Relaxed structures from a DFT study of MoBr adsorbed on Mo(110) precovered with 23.2 B per nm²

They can include metastable forms and reference structures, such as a clean host or a free molecule. Learned potentials proposed many of the starting structures, and made any amorphous part.

A slab (B26BrMo65), relaxed in rev-vdW-DF2 with the first 32 atoms held:
92
Lattice="10.9074 0 0 -3.6358 10.2836 0 0 0 25" pbc="T T F"
Mo 0 0 6
Mo 2.727 0 6
Mo 5.454 0 6
Mo 8.181 0 6
Mo -0.909 2.571 6
Mo 1.818 2.571 6
Mo 4.545 2.571 6
Mo 7.272 2.571 6
Mo -1.818 5.142 6
Mo 0.909 5.142 6
Mo 3.636 5.142 6
Mo 6.363 5.142 6
Mo -2.727 7.713 6
Mo 0 7.713 6
Mo 2.727 7.713 6
Mo 5.454 7.713 6
Mo 0.909 1.285 8.226
Mo 3.636 1.285 8.226
Mo 6.363 1.285 8.226
Mo 9.089 1.285 8.226
Mo 0 3.856 8.226
Mo 2.727 3.856 8.226
Mo 5.454 3.856 8.226
Mo 8.181 3.856 8.226
Mo -0.909 6.427 8.226
Mo 1.818 6.427 8.226
Mo 4.545 6.427 8.226
Mo 7.272 6.427 8.226
Mo -1.818 8.998 8.226
Mo 0.909 8.998 8.226
Mo 3.636 8.998 8.226
Mo 6.363 8.998 8.226
Mo 4.553 2.592 10.318
Mo 6.346 5.126 10.318
Mo -2.71 7.727 10.318
Mo -0.917 10.262 10.318
Mo 10.891 0.012 10.526
Mo 1.756 2.6 10.467
Mo 7.289 2.558 10.526
Mo -1.768 5.093 10.467
Mo 0.894 5.12 10.547
Mo 3.58 5.181 10.48
Mo 0.056 7.673 10.48
Mo 2.742 7.733 10.548
Mo 5.405 7.761 10.467
Mo 1.88 10.253 10.467
Mo 8.189 0.011 10.601
Mo 9.991 2.559 10.601
Mo 3.636 1.284 12.282
Mo 7.272 6.427 12.282
Mo 5.33 3.943 12.496
Mo -1.693 8.909 12.496
Mo 1.013 1.204 12.82
Mo 6.26 1.365 12.82
Mo 2.793 3.719 12.813
Mo 8.071 3.926 12.821
Mo -1.059 6.442 12.813
Mo 1.818 6.426 12.773
Mo 4.696 6.41 12.813
Mo 6.474 8.927 12.82
Mo 0.844 9.134 12.813
Mo -0.016 3.832 12.906
Mo 3.653 9.02 12.907
Mo 9.09 1.284 12.952
B 2.706 0.11 14.068
B 4.567 2.458 14.068
B 6.475 5.157 14.068
B 8.069 7.695 14.069
B 6.304 3.254 14.334
B 3.156 5.481 14.326
B 0.481 7.371 14.326
B -2.667 9.597 14.334
B 4.373 0.709 14.408
B 2.899 1.859 14.408
B 8.06 5.923 14.408
B 6.485 6.93 14.408
B 10.512 0.279 14.538
B 7.669 2.289 14.539
B 1.424 2.817 14.526
B 1.643 4.625 14.539
B -1.452 4.851 14.527
B 0.179 5.66 14.539
B 3.458 7.192 14.538
B 5.09 8.001 14.526
B 1.994 8.227 14.538
B 2.213 10.035 14.526
B 7.471 0.476 14.587
B -0.198 2.092 14.587
B 9.312 3.08 14.587
B 5.232 9.772 14.587
Mo 1.82 6.427 15.788
Br 1.832 6.439 18.183

A slab (B26BrMo65), relaxed in rev-vdW-DF2 with the first 32 atoms held:
92
Lattice="10.9074 0 0 -3.6358 10.2836 0 0 0 25" pbc="T T F"
Mo 0 0 6
Mo 2.727 0 6
Mo 5.454 0 6
Mo 8.181 0 6
Mo -0.909 2.571 6
Mo 1.818 2.571 6
Mo 4.545 2.571 6
Mo 7.272 2.571 6
Mo -1.818 5.142 6
Mo 0.909 5.142 6
Mo 3.636 5.142 6
Mo 6.363 5.142 6
Mo -2.727 7.713 6
Mo 0 7.713 6
Mo 2.727 7.713 6
Mo 5.454 7.713 6
Mo 0.909 1.285 8.226
Mo 3.636 1.285 8.226
Mo 6.363 1.285 8.226
Mo 9.089 1.285 8.226
Mo 0 3.856 8.226
Mo 2.727 3.856 8.226
Mo 5.454 3.856 8.226
Mo 8.181 3.856 8.226
Mo -0.909 6.427 8.226
Mo 1.818 6.427 8.226
Mo 4.545 6.427 8.226
Mo 7.272 6.427 8.226
Mo -1.818 8.998 8.226
Mo 0.909 8.998 8.226
Mo 3.636 8.998 8.226
Mo 6.363 8.998 8.226
Mo 4.556 2.588 10.322
Mo 6.35 5.125 10.322
Mo -2.714 7.729 10.322
Mo -0.92 10.266 10.322
Mo 10.892 0.011 10.524
Mo 1.75 2.605 10.476
Mo 7.287 2.56 10.524
Mo -1.763 5.089 10.476
Mo 0.89 5.114 10.531
Mo 3.586 5.177 10.477
Mo 0.049 7.678 10.477
Mo 2.746 7.74 10.531
Mo 5.399 7.765 10.476
Mo 1.885 10.25 10.476
Mo 8.19 0.012 10.603
Mo 9.99 2.558 10.603
Mo 3.635 1.286 12.289
Mo 7.272 6.427 12.289
Mo 5.32 3.951 12.498
Mo -1.684 8.904 12.498
Mo 1.817 6.426 12.671
Mo 1.012 1.184 12.821
Mo 6.259 1.386 12.82
Mo 2.769 3.726 12.805
Mo 8.05 3.92 12.82
Mo -1.046 6.423 12.806
Mo 4.682 6.431 12.806
Mo 6.492 8.934 12.82
Mo 0.867 9.13 12.806
Mo 9.089 1.285 12.942
Mo -0.011 3.841 12.959
Mo 3.646 9.013 12.959
B 2.702 0.111 14.074
B 4.57 2.46 14.073
B 6.475 5.156 14.073
B 8.068 7.699 14.074
B 6.281 3.271 14.325
B 3.119 5.507 14.278
B 0.517 7.348 14.277
B -2.646 9.583 14.326
B 4.367 0.71 14.419
B 2.905 1.861 14.42
B 8.058 5.93 14.42
B 6.485 6.924 14.419
B 1.443 2.83 14.508
B 1.627 4.687 14.53
B -1.449 4.875 14.508
B 0.242 5.668 14.529
B 3.394 7.187 14.53
B 5.085 7.98 14.508
B 2.009 8.167 14.529
B 2.193 10.025 14.509
B 10.53 0.267 14.61
B 7.448 0.485 14.605
B -0.176 2.086 14.605
B 7.649 2.304 14.61
B 9.297 3.101 14.605
B 5.246 9.754 14.605
Mo 9.089 1.285 15.897
Br 9.084 1.282 18.282

A slab (B26BrMo65), relaxed in rev-vdW-DF2 with the first 32 atoms held:
92
Lattice="10.9074 0 0 -3.6358 10.2836 0 0 0 25" pbc="T T F"
Mo 0 0 6
Mo 2.727 0 6
Mo 5.454 0 6
Mo 8.181 0 6
Mo -0.909 2.571 6
Mo 1.818 2.571 6
Mo 4.545 2.571 6
Mo 7.272 2.571 6
Mo -1.818 5.142 6
Mo 0.909 5.142 6
Mo 3.636 5.142 6
Mo 6.363 5.142 6
Mo -2.727 7.713 6
Mo 0 7.713 6
Mo 2.727 7.713 6
Mo 5.454 7.713 6
Mo 0.909 1.285 8.226
Mo 3.636 1.285 8.226
Mo 6.363 1.285 8.226
Mo 9.089 1.285 8.226
Mo 0 3.856 8.226
Mo 2.727 3.856 8.226
Mo 5.454 3.856 8.226
Mo 8.181 3.856 8.226
Mo -0.909 6.427 8.226
Mo 1.818 6.427 8.226
Mo 4.545 6.427 8.226
Mo 7.272 6.427 8.226
Mo -1.818 8.998 8.226
Mo 0.909 8.998 8.226
Mo 3.636 8.998 8.226
Mo 6.363 8.998 8.226
Mo 4.559 2.592 10.327
Mo 6.35 5.121 10.323
Mo -2.714 7.735 10.325
Mo -0.92 10.264 10.315
Mo 10.894 0.021 10.517
Mo 1.754 2.606 10.472
Mo 7.29 2.561 10.534
Mo -1.768 5.089 10.479
Mo 0.888 5.123 10.545
Mo 3.584 5.177 10.458
Mo 0.063 7.671 10.476
Mo 2.743 7.734 10.54
Mo 5.419 7.777 10.455
Mo 1.889 10.25 10.47
Mo 8.197 0.012 10.603
Mo 9.984 2.561 10.604
Mo 3.629 1.264 12.288
Mo 7.273 6.42 12.288
Mo 5.303 3.949 12.506
Mo -1.69 8.904 12.494
Mo 4.7 6.453 12.733
Mo 0.999 1.174 12.813
Mo 6.254 1.367 12.806
Mo 2.766 3.667 12.777
Mo -1.03 6.435 12.815
Mo 1.876 6.366 12.758
Mo 0.862 9.107 12.799
Mo -0.018 3.826 12.904
Mo 8.029 3.914 12.862
Mo 6.5 8.921 12.871
Mo 3.646 9.028 12.931
Mo 9.076 1.285 12.966
B 2.696 0.104 14.085
B 4.569 2.447 14.089
B 6.46 5.174 14.128
B 8.102 7.706 14.08
B 0.528 7.338 14.279
B 4.372 0.693 14.416
B 2.896 1.85 14.411
B 6.259 3.235 14.369
B 3.185 5.464 14.381
B 8.138 5.921 14.356
B 6.523 6.993 14.394
B -2.642 9.605 14.351
B 10.514 0.281 14.546
B 1.426 2.826 14.515
B 1.614 4.643 14.497
B -1.417 4.845 14.517
B 0.255 5.647 14.527
B 2.001 8.185 14.508
B 2.201 10.022 14.527
B 7.463 0.485 14.596
B -0.201 2.088 14.581
B 7.652 2.285 14.56
B 9.311 3.066 14.585
B 3.416 7.244 14.556
B 5.049 7.995 14.592
B 5.226 9.793 14.573
Mo 4.904 5.903 15.517
Br 4.93 5.221 17.809
